Relaxed point defects in Ac3AlTe6 (Cmc21)

Each is one defect in a periodic cell, named by the atoms that it adds and removes. Nearby atoms may have rearranged, and its site needn't be the most stable one. Unless it was free, the lattice is the bulk crystal's, which may come from another functional.

Sb in place of one Te atom (Ac18Al6SbTe35, charge +1), relaxed in r2SCAN:
60
Lattice="6.4595 -7.9591 0 -6.4595 -7.9591 0 0 0 -23.121" pbc="T T T"
Ac -2.335 -9.479 -22.426
Ac 2.339 -9.479 -22.438
Al -0.006 -4.724 -22.092
Te -0.003 -7.211 -21.079
Te -4.376 -7.388 -20.926
Te 4.369 -7.388 -20.922
Te -2.107 -3.707 -20.907
Te 2.103 -3.714 -20.922
Te 0.004 -11.255 -20.689
Ac 0.004 -1.508 -19.386
Ac -2.394 -6.266 -18.655
Ac 2.387 -6.267 -18.65
Al 0.002 -11.036 -18.069
Sb 0.002 -8.37 -17.366
Te -0.004 -4.273 -17.224
Te -4.381 -8.378 -17.052
Te 4.383 -8.38 -17.054
Te -2.062 -12.188 -16.973
Te 2.057 -12.199 -16.956
Ac -0.01 -14.38 -15.351
Ac -2.539 -9.753 -14.802
Ac 2.529 -9.742 -14.813
Al -0.015 -4.809 -14.702
Te -0.014 -7.535 -14.576
Te 0.001 -11.442 -13.189
Te -2.027 -4.06 -13.206
Te 2.016 -4.077 -13.23
Te -4.349 -7.652 -13.081
Te 4.337 -7.655 -13.075
Ac 0.005 -1.782 -11.532
Ac -2.504 -6.383 -10.727
Ac 2.506 -6.371 -10.717
Al 0.013 -11.085 -10.6
Te 0.009 -8.563 -9.733
Te 2.077 -12.06 -9.281
Te -2.06 -12.049 -9.298
Te -0.002 -4.563 -9.297
Te -4.431 -8.496 -9.215
Te 4.44 -8.489 -9.218
Ac 0 -14.276 -7.674
Ac -2.341 -9.514 -6.953
Ac 2.351 -9.511 -6.964
Al -0.002 -4.776 -6.664
Te 0.001 -7.253 -5.684
Te -2.098 -3.776 -5.451
Te 2.105 -3.785 -5.468
Te 0.006 -11.404 -5.422
Te -4.357 -7.443 -5.429
Te 4.359 -7.444 -5.427
Ac 0.01 -1.595 -3.877
Ac -2.351 -6.327 -3.143
Ac 2.353 -6.328 -3.134
Al 0.007 -11.072 -2.804
Te 0.003 -8.59 -1.814
Te -2.097 -12.056 -1.597
Te 2.101 -12.064 -1.578
Te -4.361 -8.411 -1.608
Te 4.37 -8.416 -1.611
Te 0 -4.458 -1.587
Ac -0.007 -14.269 -0.096

Sb in place of one Te atom (Ac18Al6SbTe35, charge +3), loosely relaxed in r2SCAN:
60
Lattice="6.4595 -7.9591 0 -6.4595 -7.9591 0 0 0 -23.121" pbc="T T T"
Ac 2.428 -9.618 -22.655
Ac -2.338 -9.627 -22.425
Al 0.035 -4.782 -22.045
Te 0.057 -7.436 -21.267
Te 0.12 -11.588 -21.121
Te 4.33 -7.532 -20.986
Te -4.356 -7.496 -20.911
Te -2.036 -3.711 -20.931
Te 2.056 -3.719 -20.84
Ac -0.014 -1.484 -19.214
Al 0.037 -10.918 -18.59
Ac 2.55 -6.139 -18.612
Ac -2.604 -6.04 -18.606
Sb -0.051 -8.244 -18.492
Te -1.988 -11.803 -17.127
Te 1.972 -11.766 -16.97
Te 0.017 -4.387 -17.05
Te -4.417 -8.162 -16.933
Te 4.339 -8.201 -16.807
Ac -0.042 -14.081 -15.32
Ac -2.52 -9.531 -14.687
Ac 2.517 -9.521 -14.487
Al 0.011 -4.822 -14.488
Te -0.012 -7.343 -13.604
Te -0.048 -11.338 -13.174
Te 2.129 -3.925 -13.173
Te -4.501 -7.525 -13.067
Te -2.025 -3.861 -13.13
Te 4.458 -7.596 -12.622
Ac 0.141 -1.802 -11.461
Ac -2.312 -6.468 -10.974
Ac 2.264 -6.263 -10.697
Al -0.013 -11.1 -10.585
Te 2.216 -12.014 -9.521
Te 0.014 -8.653 -9.544
Te -2.015 -12.126 -9.268
Te -4.343 -8.393 -9.259
Te -0.163 -4.476 -9.263
Te 4.371 -8.159 -8.717
Ac 0.338 -14.079 -7.683
Ac 2.125 -9.853 -6.988
Ac -2.36 -9.582 -7.021
Al -0.108 -4.923 -6.683
Te 4.453 -7.812 -5.815
Te -0.025 -7.389 -5.693
Te 2.124 -3.998 -5.677
Te -0.154 -11.574 -5.375
Te -4.383 -7.604 -5.384
Te -2.156 -3.953 -5.395
Ac 0.165 -1.894 -3.922
Ac 2.241 -6.332 -3.292
Ac -2.373 -6.524 -3.108
Al -0.04 -11.212 -2.764
Te 4.352 -8.402 -2.059
Te 0.02 -8.705 -1.87
Te 2.104 -12.228 -1.679
Te -2.16 -12.193 -1.628
Te -4.396 -8.609 -1.586
Te 0 -4.618 -1.552
Ac -0.002 -14.403 -0.127

Sb in place of one Te atom (Ac18Al6SbTe35, atomic moments summing to 0.5 μB), relaxed in r2SCAN:
60
Lattice="6.4595 -7.9591 0 -6.4595 -7.9591 0 0 0 -23.121" pbc="T T T"
Ac -2.341 -9.538 -22.463
Ac 2.34 -9.539 -22.471
Al -0.007 -4.798 -22.139
Te -0.004 -7.266 -21.135
Te -0.002 -11.452 -20.913
Te -4.367 -7.473 -20.88
Te 4.359 -7.476 -20.878
Te -2.099 -3.786 -20.914
Te 2.092 -3.795 -20.928
Ac 0.006 -1.616 -19.355
Ac -2.334 -6.329 -18.632
Ac 2.326 -6.334 -18.621
Al -0.008 -11.101 -18.281
Sb 0.012 -8.665 -17.248
Te -2.099 -12.141 -17.021
Te 2.091 -12.138 -17.017
Te -4.309 -8.482 -17.045
Te 4.324 -8.485 -17.046
Te -0.008 -4.454 -17.031
Ac -0.007 -14.312 -15.476
Ac -2.321 -9.572 -14.703
Ac 2.329 -9.57 -14.71
Al -0.007 -4.795 -14.419
Te -0.002 -7.262 -13.389
Te -4.369 -7.49 -13.191
Te 4.366 -7.489 -13.186
Te -2.097 -3.804 -13.174
Te 2.092 -3.811 -13.193
Te 0.004 -11.458 -13.147
Ac 0.007 -1.616 -11.614
Ac -2.354 -6.37 -10.909
Ac 2.346 -6.369 -10.9
Al 0.004 -11.129 -10.537
Te 0.002 -8.646 -9.56
Te -2.104 -12.11 -9.33
Te 2.105 -12.117 -9.316
Te -4.368 -8.425 -9.326
Te 4.372 -8.427 -9.33
Te -0.006 -4.491 -9.322
Ac -0.007 -14.297 -7.755
Ac 2.354 -9.539 -7.053
Ac -2.347 -9.539 -7.044
Al -0.004 -4.788 -6.706
Te -0.001 -7.265 -5.709
Te 0.006 -11.421 -5.47
Te -4.372 -7.484 -5.471
Te 4.369 -7.487 -5.467
Te -2.096 -3.79 -5.473
Te 2.097 -3.798 -5.49
Ac 0.008 -1.611 -3.897
Ac -2.355 -6.366 -3.203
Ac 2.351 -6.366 -3.194
Al 0.006 -11.113 -2.857
Te 0.002 -8.637 -1.861
Te -2.097 -12.101 -1.645
Te 2.101 -12.108 -1.628
Te -4.37 -8.416 -1.608
Te 4.372 -8.42 -1.611
Te -0.004 -4.482 -1.627
Ac -0.008 -14.281 -0.047

Sb in place of one Te atom (Ac18Al6SbTe35, charge +2, atomic moments summing to 0.6 μB), relaxed in r2SCAN:
60
Lattice="6.4595 -7.9591 0 -6.4595 -7.9591 0 0 0 -23.121" pbc="T T T"
Ac -2.317 -9.473 -22.455
Ac 2.326 -9.474 -22.467
Al -0.005 -4.718 -22.1
Te 0 -7.207 -21.085
Te -4.377 -7.376 -20.962
Te 4.374 -7.383 -20.957
Te -2.107 -3.692 -20.93
Te 2.107 -3.7 -20.947
Te 0.005 -11.283 -20.733
Ac 0.007 -1.501 -19.414
Ac -2.408 -6.228 -18.697
Ac 2.409 -6.225 -18.693
Al 0.008 -11.045 -18.12
Sb 0.007 -8.366 -17.438
Te 0 -4.266 -17.251
Te -4.347 -8.387 -17.062
Te 4.35 -8.389 -17.063
Te -2.05 -12.166 -16.976
Te 2.056 -12.178 -16.96
Ac -0.007 -14.37 -15.342
Ac -2.567 -9.788 -14.734
Ac 2.565 -9.78 -14.743
Te -0.011 -7.561 -14.661
Al -0.01 -4.824 -14.727
Te 0.003 -11.438 -13.176
Te -2.003 -4.089 -13.198
Te 1.997 -4.099 -13.219
Te -4.348 -7.644 -13.07
Te 4.34 -7.645 -13.068
Ac 0.004 -1.769 -11.5
Ac -2.507 -6.375 -10.696
Ac 2.504 -6.364 -10.688
Al 0.012 -11.08 -10.578
Te 0.005 -8.556 -9.722
Te 2.075 -12.051 -9.265
Te -2.063 -12.04 -9.286
Te -0.006 -4.545 -9.297
Te -4.44 -8.471 -9.186
Te 4.444 -8.467 -9.189
Ac -0.004 -14.259 -7.635
Ac 2.344 -9.511 -6.956
Ac -2.338 -9.516 -6.945
Al -0.004 -4.776 -6.668
Te -0.001 -7.247 -5.677
Te -2.104 -3.785 -5.456
Te 2.105 -3.795 -5.471
Te 0.005 -11.41 -5.421
Te -4.365 -7.475 -5.387
Te 4.364 -7.474 -5.386
Ac 0.008 -1.636 -3.853
Ac -2.342 -6.307 -3.153
Ac 2.341 -6.308 -3.144
Al 0.007 -11.056 -2.815
Te 0.003 -8.576 -1.823
Te -2.111 -12.022 -1.617
Te 2.112 -12.033 -1.598
Te -4.376 -8.371 -1.594
Te 4.38 -8.378 -1.603
Te 0 -4.443 -1.588
Ac -0.01 -14.203 -0.111
